Relaxed point defects in SrBi2Ta2O9 (I4/mmm)

Each is one defect in a periodic cell, named by the atoms that it adds and removes. Nearby atoms may have rearranged, and its site needn't be the most stable one. Unless it was free, the lattice is the bulk crystal's, which may come from another functional.

One interstitial Cu atom (Bi18CuO81Sr9Ta18, charge +1), loosely relaxed in r2SCAN:
127
Lattice="11.7142 0 0 0 11.7142 0 5.8571 5.8571 12.3366" pbc="T T T"
O 1.784 1.872 0
O 6.012 1.883 0.001
Sr 3.895 3.907 0.001
O 9.756 5.902 0.018
O 9.756 9.497 0.04
O 1.913 9.871 0.027
O 5.887 9.885 0.026
O 3.899 1.941 1.625
O 9.753 11.68 1.584
O 1.894 7.769 1.707
O 5.901 7.773 1.687
O 7.815 5.805 1.8
O 11.696 5.799 1.792
O 9.754 3.809 1.86
O 1.929 3.89 1.944
O 3.898 9.645 1.861
O 7.785 1.871 2.038
O 11.727 1.87 2.043
O 5.872 3.894 1.967
Ta 9.756 5.731 2.028
O 7.803 9.745 1.976
O 11.708 9.751 1.969
Ta 1.984 1.937 2.12
Ta 5.813 1.939 2.121
Ta 9.757 1.862 2.095
Ta 1.937 5.855 2.113
O 3.896 5.859 2.096
Ta 5.855 5.861 2.105
Ta 1.956 9.718 2.094
Ta 5.838 9.718 2.084
Ta 9.755 9.799 2.12
O 2.02 11.67 2.081
O 5.781 11.67 2.082
O 9.759 7.784 2.154
O 2.358 2.01 3.963
O 5.438 2.002 3.964
O 9.761 5.512 3.957
O 6.061 6.101 3.97
O 13.432 6.053 3.977
O 2.014 9.379 3.977
O 5.779 9.367 3.97
O 9.759 10.3 3.954
O 9.752 13.276 3.957
Cu 9.732 7.516 4.073
Bi 3.9 3.808 4.934
Bi 8.009 11.789 4.906
Bi 11.518 11.788 4.915
Bi 3.903 12.018 4.896
Bi 7.839 4.145 4.992
Bi 11.695 4.153 4.989
Bi 7.307 7.896 4.961
Bi 12.17 7.903 4.989
Bi 3.893 8.028 4.999
O 9.776 7.888 6.019
O 3.899 5.846 6.136
O 5.834 11.855 6.12
O 13.681 11.856 6.122
O 7.845 13.736 6.113
O 11.674 13.734 6.114
O 5.861 3.949 6.158
O 13.66 3.949 6.162
O 9.759 3.962 6.173
O 7.782 5.94 6.215
O 11.732 5.936 6.223
O 3.898 9.884 6.182
O 7.739 9.851 6.182
O 11.779 9.857 6.186
O 9.759 11.769 6.245
O 3.903 13.762 6.252
O 5.722 7.87 6.371
O 13.786 7.867 6.376
Bi 9.758 6.167 7.409
Bi 9.757 9.636 7.355
Bi 5.835 10.119 7.422
Bi 13.701 10.121 7.43
Bi 6.019 13.747 7.38
Bi 13.492 13.744 7.386
Bi 9.767 13.873 7.406
Bi 5.631 5.858 7.49
Bi 13.888 5.858 7.497
O 15.597 11.583 8.338
O 15.619 4.282 8.409
O 15.615 7.276 8.415
O 8.249 7.86 8.366
O 11.261 7.855 8.366
O 7.459 11.81 8.37
O 12.058 11.841 8.375
O 7.841 15.317 8.366
O 11.675 15.304 8.371
Ta 7.85 7.791 10.208
Ta 11.661 7.792 10.205
Ta 7.788 11.708 10.222
O 9.757 11.735 10.164
Ta 11.725 11.712 10.223
Ta 15.612 11.687 10.21
Ta 7.812 15.574 10.215
Ta 11.699 15.574 10.219
O 7.88 5.817 10.294
O 11.633 5.816 10.292
O 5.88 7.739 10.276
O 13.632 7.734 10.28
Ta 15.612 7.739 10.251
O 15.616 13.649 10.259
Ta 15.614 15.622 10.262
O 7.801 9.741 10.401
O 11.715 9.744 10.388
O 15.61 9.695 10.354
O 5.858 15.617 10.438
O 13.656 15.614 10.433
O 9.756 15.5 10.503
O 5.825 11.649 10.572
O 13.686 11.655 10.582
O 7.757 13.629 10.605
O 11.752 13.631 10.625
O 9.757 7.796 10.723
O 15.615 5.806 10.754
O 15.614 7.886 12.312
Sr 5.884 9.7 12.312
Sr 13.628 9.703 12.312
O 7.955 11.595 12.327
O 11.554 11.581 12.332
Sr 9.751 13.604 12.332
Sr 13.681 13.639 12.333
Sr 17.549 13.635 12.331
Sr 5.908 17.549 12.331
Sr 9.751 17.517 12.334
Sr 13.604 17.554 12.327

One interstitial Cu atom (Bi18CuO81Sr9Ta18, charge +3, atomic moments summing to 1.8 μB), loosely relaxed in r2SCAN:
127
Lattice="11.7142 0 0 0 11.7142 0 5.8571 5.8571 12.3366" pbc="T T T"
O 1.801 1.894 0.014
O 5.999 1.889 0.014
O 9.76 2.098 0.04
O 9.769 5.886 0.03
O 9.756 9.446 0.008
O 1.96 9.87 0.014
O 5.842 9.864 0.018
O 3.9 1.934 1.643
O 9.76 11.684 1.597
O 1.886 7.774 1.677
O 5.918 7.772 1.69
O 7.815 5.775 1.76
O 11.701 5.774 1.793
O 3.901 9.635 1.931
O 7.804 9.781 1.885
O 11.713 9.778 1.878
O 1.954 3.898 1.991
O 5.854 3.895 1.982
Ta 9.756 5.75 2.015
Ta 9.759 9.817 1.973
Ta 1.986 1.939 2.121
Ta 5.814 1.938 2.12
O 7.788 1.881 2.055
Ta 9.757 1.885 2.126
O 11.727 1.887 2.058
O 9.754 3.841 2.148
Ta 1.943 5.864 2.078
O 3.903 5.883 2.119
Ta 5.862 5.861 2.076
O 9.759 7.785 2.129
Ta 1.95 9.718 2.058
Ta 5.851 9.719 2.063
O 2.017 11.669 2.088
O 5.781 11.668 2.088
O 9.764 9.832 3.927
O 2.361 1.999 3.976
O 5.436 2 3.974
O 9.728 5.945 3.976
O 6.123 6.103 3.966
O 13.42 6.142 3.968
O 1.938 9.329 3.963
O 5.858 9.339 3.968
O 9.758 13.141 3.958
Cu 9.759 7.872 4.078
Bi 3.901 3.787 4.918
Bi 7.97 11.782 4.934
Bi 11.547 11.776 4.932
Bi 3.898 12.042 4.875
Bi 7.779 4.197 4.967
Bi 11.731 4.166 4.978
Bi 7.286 7.869 4.985
Bi 12.233 7.864 4.982
Bi 3.898 8.016 4.971
O 9.757 7.899 6.02
O 13.635 3.949 6.141
O 5.878 3.95 6.14
O 9.759 3.986 6.099
O 3.901 5.839 6.131
O 5.85 11.844 6.105
O 13.662 11.843 6.106
O 7.836 13.725 6.06
O 11.679 13.729 6.058
O 7.766 5.965 6.224
O 11.746 5.962 6.211
O 7.722 9.8 6.199
O 11.795 9.796 6.195
O 3.898 9.871 6.155
O 9.761 11.691 6.213
O 3.9 13.762 6.255
O 5.705 7.855 6.363
O 13.809 7.854 6.361
Bi 9.759 9.645 7.344
Bi 9.76 6.165 7.381
Bi 5.808 10.113 7.419
Bi 13.709 10.111 7.423
Bi 6.031 13.734 7.358
Bi 13.485 13.73 7.363
Bi 9.75 13.92 7.364
Bi 5.614 5.854 7.498
Bi 13.9 5.852 7.495
O 15.604 11.574 8.318
O 7.472 11.816 8.346
O 12.054 11.817 8.35
O 7.879 15.312 8.339
O 11.64 15.316 8.338
O 15.613 4.293 8.39
O 15.613 7.281 8.431
O 8.242 7.83 8.356
O 11.278 7.826 8.356
Ta 7.853 7.79 10.194
Ta 11.663 7.787 10.195
Ta 7.793 11.706 10.194
O 9.758 11.723 10.156
Ta 11.723 11.705 10.197
Ta 15.614 11.681 10.186
O 15.613 13.647 10.238
Ta 7.82 15.573 10.194
Ta 11.696 15.573 10.192
Ta 15.614 15.619 10.235
O 7.871 5.814 10.301
O 11.645 5.813 10.305
O 5.878 7.731 10.306
O 13.639 7.731 10.312
Ta 15.615 7.737 10.267
O 15.616 9.692 10.349
O 7.797 9.74 10.38
O 11.719 9.739 10.38
O 5.859 15.614 10.419
O 13.656 15.617 10.42
O 9.758 15.504 10.472
O 5.827 11.652 10.554
O 13.689 11.65 10.569
O 7.764 13.627 10.59
O 11.756 13.627 10.588
O 9.758 7.793 10.704
O 15.616 5.805 10.791
Sr 5.948 5.86 12.314
Sr 13.568 5.857 12.315
Sr 5.909 9.703 12.3
Sr 9.757 9.747 12.332
Sr 13.607 9.697 12.299
O 7.954 11.584 12.332
O 11.551 11.588 12.329
Sr 5.855 13.617 12.3
Sr 9.76 13.616 12.316
Sr 13.659 13.62 12.301
Sr 9.758 17.527 12.33

One interstitial Cu atom (Bi18CuO81Sr9Ta18, charge +2, atomic moments summing to 0.9 μB), loosely relaxed in r2SCAN:
127
Lattice="11.7142 0 0 0 11.7142 0 5.8571 5.8571 12.3366" pbc="T T T"
O 1.798 1.885 0.008
O 5.999 1.888 0.008
O 9.758 2.091 0.038
Sr 3.899 3.896 0.001
O 9.755 5.9 0.04
O 9.754 9.458 0.021
O 1.94 9.866 0.015
O 5.857 9.869 0.013
O 3.899 1.933 1.642
O 9.755 11.684 1.607
O 1.884 7.769 1.707
O 5.912 7.771 1.702
O 7.81 5.778 1.792
O 11.701 5.777 1.789
O 3.899 9.643 1.872
O 7.798 9.776 1.908
O 11.714 9.776 1.906
O 7.786 1.885 2.049
O 1.946 3.891 1.959
O 5.851 3.891 1.967
Ta 9.756 5.752 2.032
Ta 9.756 9.816 1.994
Ta 1.984 1.937 2.125
Ta 5.813 1.937 2.125
Ta 9.756 1.883 2.136
O 11.726 1.883 2.052
O 9.756 3.84 2.121
Ta 1.94 5.855 2.102
O 3.898 5.873 2.085
Ta 5.856 5.856 2.1
O 9.757 7.789 2.124
Ta 1.955 9.719 2.081
Ta 5.842 9.718 2.081
O 2.016 11.67 2.079
O 5.782 11.67 2.078
O 9.756 9.855 3.94
O 2.351 2.004 3.974
O 5.446 2 3.974
O 9.756 5.932 3.979
O 6.058 6.066 3.978
O 13.446 6.052 3.979
O 2.006 9.377 3.972
O 5.789 9.375 3.972
O 9.755 13.164 3.965
Cu 9.753 7.874 4.065
Bi 3.9 3.796 4.929
Bi 3.9 12.032 4.892
Bi 7.777 4.169 4.988
Bi 11.743 4.175 4.987
Bi 7.279 7.862 4.98
Bi 12.231 7.868 4.984
Bi 3.9 8.039 4.986
Bi 7.964 11.766 4.951
Bi 11.556 11.767 4.953
O 9.759 7.897 6.021
O 9.757 3.976 6.113
O 3.9 5.832 6.147
O 5.846 11.845 6.116
O 13.668 11.846 6.118
O 7.832 13.722 6.079
O 11.683 13.721 6.079
O 5.872 3.94 6.154
O 13.644 3.941 6.156
O 7.754 5.936 6.235
O 11.758 5.937 6.238
O 7.718 9.832 6.214
O 11.798 9.832 6.214
O 3.899 9.884 6.182
O 9.759 11.706 6.225
O 3.9 13.76 6.259
O 5.7 7.863 6.385
O 13.813 7.863 6.385
Bi 9.756 6.162 7.377
Bi 9.759 9.631 7.357
Bi 5.827 10.112 7.438
Bi 13.696 10.11 7.437
Bi 6.028 13.73 7.382
Bi 13.485 13.73 7.384
Bi 9.762 13.9 7.369
Bi 5.624 5.853 7.503
Bi 13.891 5.854 7.502
O 15.611 11.594 8.333
O 15.615 4.276 8.398
O 15.613 7.284 8.441
O 8.234 7.834 8.36
O 11.278 7.834 8.359
O 7.459 11.834 8.365
O 12.052 11.844 8.365
O 7.854 15.306 8.351
O 11.656 15.298 8.353
Ta 7.851 7.788 10.2
Ta 11.66 7.788 10.2
Ta 7.791 11.707 10.214
O 9.756 11.73 10.163
Ta 11.721 11.708 10.213
Ta 15.613 11.683 10.197
Ta 7.815 15.572 10.206
Ta 11.696 15.572 10.208
Ta 15.613 15.62 10.242
O 7.871 5.814 10.3
O 11.642 5.814 10.297
O 5.876 7.735 10.309
O 13.636 7.735 10.312
Ta 15.613 7.738 10.274
O 15.614 13.65 10.255
O 7.795 9.74 10.379
O 11.717 9.741 10.375
O 15.613 9.696 10.361
O 5.855 15.62 10.431
O 13.657 15.618 10.426
O 9.755 15.504 10.475
O 5.823 11.651 10.572
O 13.688 11.652 10.571
O 7.757 13.629 10.601
O 11.753 13.629 10.607
O 9.756 7.796 10.708
O 15.613 5.807 10.794
Sr 5.942 5.855 12.322
Sr 13.569 5.855 12.323
Sr 5.906 9.7 12.31
Sr 13.607 9.701 12.31
O 7.95 11.589 12.325
O 11.563 11.585 12.326
Sr 5.854 13.62 12.318
Sr 9.754 13.611 12.327
Sr 13.658 13.62 12.319
Sr 9.754 17.52 12.332
